Relaxed structures from a DFT study of BF3 adsorbed on fluorinated rutile TiO2(110), with 5.2 terminal F and 5.2 bridging F per nm²

They can include metastable forms and reference structures, such as a clean host or a free molecule. Learned potentials proposed many of the starting structures, and made any amorphous part.

A slab (BF15H12O72Ti36), relaxed in r2SCAN+rVV10 with the first 54 atoms held:
136
Lattice="10.9719 0 0 3.3121 10.4601 0 0 0 28" pbc="T T F"
H 0.694 0.504 5
H 3.074 2.247 5
H 5.455 3.991 5
H 7.835 5.734 5
H 10.216 7.477 5
H 12.597 9.221 5
H 6.2 1.511 5.433
O 2.484 1.582 5.391
O 4.865 3.325 5.391
H 8.581 3.255 5.433
H 10.962 4.998 5.433
O 7.245 5.068 5.391
H 2.371 6.741 5.433
O 9.626 6.812 5.391
H 4.751 8.485 5.433
O 12.007 8.555 5.391
H 7.132 10.228 5.433
O 3.415 10.299 5.391
O 6.676 0.872 6.001
O 9.057 2.615 6.001
O 11.438 4.358 6.001
O 2.846 6.102 6.001
O 5.227 7.845 6.001
O 7.608 9.588 6.001
Ti 0 0 7.27
Ti 5.486 0 7.27
O 9.032 0.152 7.27
O 4.321 1.591 7.27
Ti 2.381 1.743 7.27
Ti 7.867 1.743 7.27
O 11.413 1.895 7.27
O 6.701 3.335 7.27
Ti 4.761 3.487 7.27
Ti 10.247 3.487 7.27
O 2.821 3.639 7.27
O 9.082 5.078 7.27
Ti 1.656 5.23 7.27
Ti 7.142 5.23 7.27
O 5.202 5.382 7.27
O 11.463 6.821 7.27
Ti 4.037 6.973 7.27
Ti 9.523 6.973 7.27
O 7.583 7.125 7.27
O 2.871 8.565 7.27
Ti 6.417 8.717 7.27
Ti 11.903 8.717 7.27
O 9.963 8.869 7.27
O 5.252 10.308 7.27
O 6.676 0.872 8.538
O 9.057 2.615 8.538
O 11.438 4.358 8.538
O 2.846 6.102 8.538
O 5.227 7.845 8.538
O 7.608 9.588 8.538
O 2.407 1.734 9.279
O 4.783 3.474 9.282
O 7.168 5.221 9.279
O 9.547 6.963 9.28
O 11.929 8.707 9.28
O 3.338 10.45 9.28
O 8.62 0.723 10.527
Ti 6.682 0.849 10.499
O 4.761 0.998 10.545
O 11.001 2.466 10.528
Ti 9.059 2.598 10.5
O 7.141 2.741 10.544
O 2.409 4.209 10.528
Ti 11.443 4.335 10.502
O 9.522 4.484 10.545
O 4.789 5.952 10.527
Ti 2.848 6.085 10.5
O 11.903 6.228 10.545
O 7.17 7.696 10.528
Ti 5.232 7.823 10.499
O 3.311 7.972 10.545
O 9.551 9.439 10.527
Ti 7.609 9.571 10.499
O 5.692 9.715 10.545
Ti 1.154 0.822 10.571
Ti 3.55 2.576 10.552
Ti 5.925 4.316 10.591
Ti 8.303 6.057 10.563
Ti 10.683 7.8 10.576
Ti 13.061 9.542 10.575
O 2.395 1.739 11.822
O 4.772 3.484 11.821
O 7.152 5.225 11.82
O 9.536 6.969 11.82
O 11.915 8.713 11.821
O 3.324 10.458 11.82
O 6.7 0.853 12.52
O 9.077 2.597 12.521
O 11.458 4.34 12.521
O 2.866 6.084 12.52
O 5.247 7.823 12.52
O 7.628 9.57 12.519
Ti 5.453 0.055 13.711
Ti 7.835 1.797 13.713
Ti 10.211 3.544 13.718
Ti 12.592 5.288 13.718
Ti 4.003 7.025 13.713
Ti 6.383 8.772 13.711
O 9.033 0.167 13.813
O 4.363 1.554 13.756
Ti 2.354 1.789 13.849
O 11.414 1.911 13.813
O 6.738 3.296 13.769
O 2.817 3.649 13.814
O 9.115 5.039 13.764
O 5.198 5.394 13.814
O 11.501 6.786 13.764
O 7.58 7.139 13.807
O 2.908 8.526 13.768
O 9.962 8.883 13.808
O 5.286 10.265 13.754
Ti 10.949 0.04 13.912
Ti 4.738 3.526 13.914
Ti 7.117 5.272 13.907
Ti 9.496 7.019 13.899
Ti 11.88 8.76 13.907
F 6.687 0.865 15.018
F 9.066 2.61 15.017
F 11.434 4.374 15.01
F 2.858 6.098 15.018
F 5.239 7.841 15.017
F 7.617 9.585 15.016
F 2.456 1.65 15.628
F 9.577 6.911 15.649
F 4.82 3.413 15.66
F 7.195 5.173 15.656
F 11.954 8.658 15.656
F 3.378 10.389 15.658
F 11.34 2.557 17.127
F 2.207 3.897 17.145
B 1.608 2.783 17.516
F 2.189 1.974 18.366

A slab (BF15H12O72Ti36), relaxed in r2SCAN+rVV10 with the first 54 atoms held:
136
Lattice="10.9719 0 0 3.3121 10.4601 0 0 0 28" pbc="T T F"
H 0.694 0.504 5
H 3.074 2.247 5
H 5.455 3.991 5
H 7.835 5.734 5
H 10.216 7.477 5
H 12.597 9.221 5
H 6.2 1.511 5.433
O 2.484 1.582 5.391
O 4.865 3.325 5.391
H 8.581 3.255 5.433
H 10.962 4.998 5.433
O 7.245 5.068 5.391
H 2.371 6.741 5.433
O 9.626 6.812 5.391
H 4.751 8.485 5.433
O 12.007 8.555 5.391
H 7.132 10.228 5.433
O 3.415 10.299 5.391
O 6.676 0.872 6.001
O 9.057 2.615 6.001
O 11.438 4.358 6.001
O 2.846 6.102 6.001
O 5.227 7.845 6.001
O 7.608 9.588 6.001
Ti 0 0 7.27
Ti 5.486 0 7.27
O 9.032 0.152 7.27
O 4.321 1.591 7.27
Ti 2.381 1.743 7.27
Ti 7.867 1.743 7.27
O 11.413 1.895 7.27
O 6.701 3.335 7.27
Ti 4.761 3.487 7.27
Ti 10.247 3.487 7.27
O 2.821 3.639 7.27
O 9.082 5.078 7.27
Ti 1.656 5.23 7.27
Ti 7.142 5.23 7.27
O 5.202 5.382 7.27
O 11.463 6.821 7.27
Ti 4.037 6.973 7.27
Ti 9.523 6.973 7.27
O 7.583 7.125 7.27
O 2.871 8.565 7.27
Ti 6.417 8.717 7.27
Ti 11.903 8.717 7.27
O 9.963 8.869 7.27
O 5.252 10.308 7.27
O 6.676 0.872 8.538
O 9.057 2.615 8.538
O 11.438 4.358 8.538
O 2.846 6.102 8.538
O 5.227 7.845 8.538
O 7.608 9.588 8.538
O 2.405 1.736 9.279
O 4.781 3.477 9.282
O 7.167 5.223 9.279
O 9.545 6.965 9.28
O 11.928 8.71 9.28
O 3.336 10.453 9.28
O 8.619 0.723 10.531
Ti 6.68 0.851 10.5
O 4.76 0.999 10.542
O 11 2.466 10.531
Ti 9.056 2.6 10.499
O 7.14 2.742 10.541
O 2.409 4.21 10.531
Ti 11.441 4.338 10.499
O 9.522 4.485 10.542
O 4.789 5.953 10.531
Ti 2.846 6.088 10.499
O 11.902 6.229 10.542
O 7.17 7.696 10.531
Ti 5.231 7.824 10.5
O 3.311 7.972 10.541
O 9.551 9.44 10.531
Ti 7.607 9.574 10.502
O 5.692 9.716 10.542
Ti 1.154 0.824 10.572
Ti 3.55 2.578 10.552
Ti 5.926 4.317 10.592
Ti 8.304 6.059 10.562
Ti 10.683 7.801 10.577
Ti 13.062 9.543 10.574
O 2.398 1.735 11.822
O 4.779 3.476 11.821
O 7.157 5.218 11.819
O 9.539 6.965 11.82
O 11.921 8.706 11.821
O 3.33 10.45 11.82
O 6.694 0.858 12.521
O 9.07 2.602 12.52
O 11.455 4.345 12.52
O 2.864 6.091 12.52
O 5.244 7.831 12.521
O 7.625 9.575 12.521
Ti 7.93 1.663 13.713
Ti 10.314 3.403 13.711
Ti 1.723 5.148 13.712
Ti 4.103 6.893 13.713
Ti 6.486 8.631 13.718
Ti 8.867 10.374 13.718
O 9.031 0.166 13.775
O 4.354 1.551 13.808
Ti 2.441 1.671 13.85
O 11.406 1.908 13.761
O 6.736 3.294 13.807
O 2.823 3.657 13.763
O 9.118 5.038 13.801
O 5.2 5.395 13.775
O 11.501 6.782 13.801
O 7.58 7.135 13.771
O 2.91 8.528 13.807
O 9.966 8.883 13.771
O 5.292 10.272 13.806
Ti 4.816 3.42 13.914
Ti 7.199 5.16 13.907
Ti 9.582 6.9 13.899
Ti 11.962 8.648 13.907
Ti 3.368 10.393 13.913
F 6.699 0.853 15.018
F 9.079 2.598 15.018
F 11.459 4.338 15.016
F 2.866 6.083 15.018
F 5.247 7.825 15.018
F 7.643 9.55 15.01
F 2.345 1.802 15.629
F 9.51 7.003 15.649
F 10.955 0.043 15.659
F 4.739 3.524 15.661
F 7.134 5.256 15.656
F 11.892 8.741 15.656
F 5.889 10 17.136
F 4.411 0.886 17.152
B 3.168 0.653 17.523
F 2.571 1.454 18.37

A slab (BF15H12O72Ti36), relaxed in r2SCAN+rVV10 with the first 54 atoms held:
136
Lattice="10.9719 0 0 3.3121 10.4601 0 0 0 28" pbc="T T F"
H 0.694 0.504 5
H 3.074 2.247 5
H 5.455 3.991 5
H 7.835 5.734 5
H 10.216 7.477 5
H 12.597 9.221 5
H 6.2 1.511 5.433
O 2.484 1.582 5.391
O 4.865 3.325 5.391
H 8.581 3.255 5.433
H 10.962 4.998 5.433
O 7.245 5.068 5.391
H 2.371 6.741 5.433
O 9.626 6.812 5.391
H 4.751 8.485 5.433
O 12.007 8.555 5.391
H 7.132 10.228 5.433
O 3.415 10.299 5.391
O 6.676 0.872 6.001
O 9.057 2.615 6.001
O 11.438 4.358 6.001
O 2.846 6.102 6.001
O 5.227 7.845 6.001
O 7.608 9.588 6.001
Ti 0 0 7.27
Ti 5.486 0 7.27
O 9.032 0.152 7.27
O 4.321 1.591 7.27
Ti 2.381 1.743 7.27
Ti 7.867 1.743 7.27
O 11.413 1.895 7.27
O 6.701 3.335 7.27
Ti 4.761 3.487 7.27
Ti 10.247 3.487 7.27
O 2.821 3.639 7.27
O 9.082 5.078 7.27
Ti 1.656 5.23 7.27
Ti 7.142 5.23 7.27
O 5.202 5.382 7.27
O 11.463 6.821 7.27
Ti 4.037 6.973 7.27
Ti 9.523 6.973 7.27
O 7.583 7.125 7.27
O 2.871 8.565 7.27
Ti 6.417 8.717 7.27
Ti 11.903 8.717 7.27
O 9.963 8.869 7.27
O 5.252 10.308 7.27
O 6.676 0.872 8.538
O 9.057 2.615 8.538
O 11.438 4.358 8.538
O 2.846 6.102 8.538
O 5.227 7.845 8.538
O 7.608 9.588 8.538
O 2.404 1.737 9.279
O 4.782 3.477 9.281
O 7.166 5.223 9.279
O 9.545 6.965 9.28
O 11.927 8.71 9.28
O 3.336 10.453 9.279
O 8.618 0.725 10.532
Ti 6.678 0.856 10.5
O 4.759 1 10.54
O 10.999 2.467 10.533
Ti 9.056 2.602 10.499
O 7.139 2.743 10.54
O 2.408 4.211 10.532
Ti 11.445 4.334 10.499
O 9.521 4.486 10.541
O 4.788 5.954 10.531
Ti 2.844 6.091 10.499
O 11.901 6.23 10.54
O 7.169 7.698 10.532
Ti 5.229 7.828 10.5
O 3.311 7.974 10.54
O 9.55 9.441 10.532
Ti 7.611 9.569 10.502
O 5.691 9.717 10.541
Ti 1.157 0.824 10.569
Ti 3.552 2.579 10.554
Ti 5.923 4.324 10.588
Ti 8.306 6.059 10.564
Ti 10.685 7.803 10.575
Ti 13.06 9.55 10.575
O 2.396 1.738 11.822
O 4.775 3.481 11.819
O 7.155 5.222 11.819
O 9.536 6.969 11.818
O 11.918 8.711 11.82
O 3.327 10.455 11.819
O 6.687 0.866 12.521
O 9.065 2.61 12.52
O 11.449 4.354 12.519
O 2.858 6.099 12.52
O 5.238 7.839 12.52
O 7.617 9.586 12.521
Ti 5.446 0.063 13.719
Ti 7.831 1.799 13.713
Ti 10.205 3.551 13.711
Ti 12.587 5.295 13.711
Ti 4.003 7.029 13.712
Ti 6.376 8.781 13.719
O 9.025 0.173 13.798
O 4.351 1.56 13.784
Ti 2.339 1.809 13.849
O 11.402 1.917 13.784
O 6.729 3.3 13.781
O 2.815 3.663 13.785
O 9.113 5.046 13.772
O 5.195 5.404 13.799
O 11.495 6.791 13.773
O 7.573 7.143 13.795
O 2.906 8.536 13.781
O 9.959 8.891 13.796
O 5.285 10.278 13.784
Ti 10.944 0.043 13.911
Ti 4.736 3.53 13.913
Ti 7.112 5.278 13.905
Ti 9.488 7.029 13.898
Ti 11.875 8.765 13.906
F 6.691 0.867 15.017
F 9.069 2.612 15.017
F 11.448 4.354 15.016
F 2.855 6.097 15.017
F 5.237 7.838 15.017
F 7.633 9.562 15.008
F 2.396 1.736 15.633
F 9.561 6.933 15.648
F 4.779 3.469 15.663
F 7.182 5.19 15.655
F 11.94 8.678 15.656
F 3.337 10.446 15.661
F 4.468 0.863 17.159
F 5.944 9.979 17.182
B 3.225 0.641 17.538
F 2.633 1.464 18.367

A slab (BF15H12O72Ti36), relaxed in r2SCAN+rVV10 with the first 54 atoms held:
136
Lattice="10.9719 0 0 3.3121 10.4601 0 0 0 28" pbc="T T F"
H 0.694 0.504 5
H 3.074 2.247 5
H 5.455 3.991 5
H 7.835 5.734 5
H 10.216 7.477 5
H 12.597 9.221 5
H 6.2 1.511 5.433
O 2.484 1.582 5.391
O 4.865 3.325 5.391
H 8.581 3.255 5.433
H 10.962 4.998 5.433
O 7.245 5.068 5.391
H 2.371 6.741 5.433
O 9.626 6.812 5.391
H 4.751 8.485 5.433
O 12.007 8.555 5.391
H 7.132 10.228 5.433
O 3.415 10.299 5.391
O 6.676 0.872 6.001
O 9.057 2.615 6.001
O 11.438 4.358 6.001
O 2.846 6.102 6.001
O 5.227 7.845 6.001
O 7.608 9.588 6.001
Ti 0 0 7.27
Ti 5.486 0 7.27
O 9.032 0.152 7.27
O 4.321 1.591 7.27
Ti 2.381 1.743 7.27
Ti 7.867 1.743 7.27
O 11.413 1.895 7.27
O 6.701 3.335 7.27
Ti 4.761 3.487 7.27
Ti 10.247 3.487 7.27
O 2.821 3.639 7.27
O 9.082 5.078 7.27
Ti 1.656 5.23 7.27
Ti 7.142 5.23 7.27
O 5.202 5.382 7.27
O 11.463 6.821 7.27
Ti 4.037 6.973 7.27
Ti 9.523 6.973 7.27
O 7.583 7.125 7.27
O 2.871 8.565 7.27
Ti 6.417 8.717 7.27
Ti 11.903 8.717 7.27
O 9.963 8.869 7.27
O 5.252 10.308 7.27
O 6.676 0.872 8.538
O 9.057 2.615 8.538
O 11.438 4.358 8.538
O 2.846 6.102 8.538
O 5.227 7.845 8.538
O 7.608 9.588 8.538
O 2.403 1.732 9.282
O 4.787 3.478 9.28
O 7.166 5.22 9.279
O 9.548 6.964 9.28
O 11.929 8.708 9.28
O 3.337 10.451 9.28
O 8.62 0.723 10.528
Ti 6.678 0.854 10.5
O 4.76 0.998 10.545
O 11 2.466 10.528
Ti 9.062 2.592 10.502
O 7.141 2.741 10.545
O 2.409 4.21 10.527
Ti 11.439 4.34 10.5
O 9.522 4.485 10.545
O 4.79 5.953 10.528
Ti 2.849 6.081 10.499
O 11.902 6.229 10.545
O 7.17 7.696 10.528
Ti 5.23 7.826 10.5
O 3.311 7.972 10.545
O 9.551 9.44 10.527
Ti 7.612 9.567 10.499
O 5.692 9.715 10.545
Ti 1.168 0.832 10.558
Ti 3.543 2.573 10.585
Ti 5.921 4.313 10.569
Ti 8.302 6.056 10.571
Ti 10.679 7.799 10.579
Ti 13.057 9.539 10.567
O 2.392 1.741 11.821
O 4.772 3.482 11.82
O 7.155 5.226 11.819
O 9.534 6.971 11.822
O 11.915 8.715 11.82
O 3.326 10.457 11.823
O 6.696 0.854 12.52
O 9.077 2.597 12.521
O 11.458 4.341 12.52
O 2.866 6.081 12.52
O 5.247 7.827 12.52
O 7.63 9.57 12.52
Ti 5.454 0.054 13.712
Ti 7.83 1.801 13.718
Ti 10.211 3.545 13.717
Ti 12.594 5.283 13.712
Ti 4.002 7.028 13.711
Ti 6.384 8.772 13.712
O 9.034 0.168 13.814
O 4.357 1.553 13.768
O 11.408 1.907 13.815
O 6.734 3.296 13.764
O 2.818 3.651 13.813
O 9.12 5.043 13.764
O 5.199 5.396 13.808
O 11.499 6.783 13.767
O 7.581 7.14 13.809
O 2.906 8.523 13.756
O 9.964 8.884 13.814
O 5.294 10.271 13.758
Ti 10.946 0.045 13.852
Ti 2.357 1.784 13.913
Ti 4.735 3.529 13.907
Ti 7.114 5.276 13.899
Ti 9.498 7.017 13.907
Ti 11.88 8.757 13.912
F 6.685 0.867 15.017
F 9.052 2.632 15.009
F 11.449 4.356 15.017
F 2.858 6.098 15.017
F 5.237 7.841 15.017
F 7.618 9.583 15.017
F 7.197 5.168 15.648
F 3.385 10.37 15.632
F 2.44 1.672 15.659
F 4.815 3.429 15.656
F 9.573 6.914 15.656
F 11.969 8.645 15.658
F 8.943 0.82 17.121
F 10.781 2.159 17.153
B 10.178 1.046 17.521
F 10.753 0.238 18.376

A slab (BF15H12O72Ti36), relaxed in r2SCAN+rVV10 with the first 54 atoms held:
136
Lattice="10.9719 0 0 3.3121 10.4601 0 0 0 28" pbc="T T F"
H 0.694 0.504 5
H 3.074 2.247 5
H 5.455 3.991 5
H 7.835 5.734 5
H 10.216 7.477 5
H 12.597 9.221 5
H 6.2 1.511 5.433
O 2.484 1.582 5.391
O 4.865 3.325 5.391
H 8.581 3.255 5.433
H 10.962 4.998 5.433
O 7.245 5.068 5.391
H 2.371 6.741 5.433
O 9.626 6.812 5.391
H 4.751 8.485 5.433
O 12.007 8.555 5.391
H 7.132 10.228 5.433
O 3.415 10.299 5.391
O 6.676 0.872 6.001
O 9.057 2.615 6.001
O 11.438 4.358 6.001
O 2.846 6.102 6.001
O 5.227 7.845 6.001
O 7.608 9.588 6.001
Ti 0 0 7.27
Ti 5.486 0 7.27
O 9.032 0.152 7.27
O 4.321 1.591 7.27
Ti 2.381 1.743 7.27
Ti 7.867 1.743 7.27
O 11.413 1.895 7.27
O 6.701 3.335 7.27
Ti 4.761 3.487 7.27
Ti 10.247 3.487 7.27
O 2.821 3.639 7.27
O 9.082 5.078 7.27
Ti 1.656 5.23 7.27
Ti 7.142 5.23 7.27
O 5.202 5.382 7.27
O 11.463 6.821 7.27
Ti 4.037 6.973 7.27
Ti 9.523 6.973 7.27
O 7.583 7.125 7.27
O 2.871 8.565 7.27
Ti 6.417 8.717 7.27
Ti 11.903 8.717 7.27
O 9.963 8.869 7.27
O 5.252 10.308 7.27
O 6.676 0.872 8.538
O 9.057 2.615 8.538
O 11.438 4.358 8.538
O 2.846 6.102 8.538
O 5.227 7.845 8.538
O 7.608 9.588 8.538
O 2.387 1.747 9.284
O 4.776 3.491 9.296
O 7.138 5.228 9.286
O 9.533 6.976 9.261
O 11.93 8.735 9.278
O 3.316 10.457 9.282
Ti 13.11 9.592 10.443
Ti 6.681 0.877 10.534
O 4.751 1.012 10.532
Ti 9.059 2.619 10.494
O 7.144 2.758 10.516
Ti 6.007 4.392 10.537
Ti 11.446 4.363 10.507
O 9.521 4.492 10.52
Ti 2.851 6.114 10.492
O 11.901 6.239 10.509
Ti 5.237 7.852 10.529
O 3.296 7.986 10.516
O 9.559 9.457 10.549
Ti 7.615 9.594 10.514
O 5.689 9.735 10.527
O 8.621 0.727 10.562
Ti 1.288 0.938 10.554
O 10.998 2.473 10.556
Ti 3.645 2.664 10.634
O 2.405 4.22 10.558
O 4.785 5.964 10.558
O 7.16 7.705 10.554
Ti 10.646 7.791 10.568
Ti 8.365 6.116 10.662
O 2.391 1.735 11.831
O 4.783 3.485 11.838
O 7.198 5.192 11.848
O 9.554 6.961 11.759
O 3.325 10.444 11.823
O 11.925 8.65 11.86
O 6.655 0.959 12.518
O 9.031 2.676 12.524
O 11.411 4.418 12.534
O 2.812 6.148 12.52
O 5.176 7.896 12.507
O 7.619 9.609 12.519
O 8.997 0.194 13.723
Ti 10.298 3.376 13.677
Ti 1.774 5.151 13.689
Ti 4.096 6.949 13.733
O 7.387 7.139 13.732
Ti 6.497 8.64 13.729
Ti 11.826 8.661 13.703
Ti 3.333 10.357 13.671
Ti 8.84 10.414 13.733
O 4.324 1.61 13.844
Ti 7.892 1.692 13.76
O 11.388 1.919 13.796
O 2.791 3.668 13.77
O 5.188 5.433 13.76
O 2.878 8.55 13.79
O 10.058 9.118 13.837
O 6.741 3.36 13.863
Ti 4.87 3.471 13.94
O 5.221 10.312 13.857
Ti 2.432 1.678 13.977
Ti 7.231 5.291 13.952
O 9.171 5.025 14.186
O 11.519 6.792 14.215
F 6.649 0.972 15.043
F 9.101 2.555 15.024
F 11.472 4.346 15.039
F 2.919 6.06 15.025
F 5.187 7.883 15.032
F 7.589 9.621 15.021
Ti 10.149 6.159 15.327
F 2.328 1.815 15.718
F 4.7 3.585 15.68
F 7.057 5.384 15.707
F 9.154 7.518 15.749
F 12.126 8.959 15.739
F 14.022 10.368 15.706
B 12.93 9.879 16.603
F 8.842 0.465 16.922
F 10.553 5.645 16.942
F 13.479 9.157 17.579
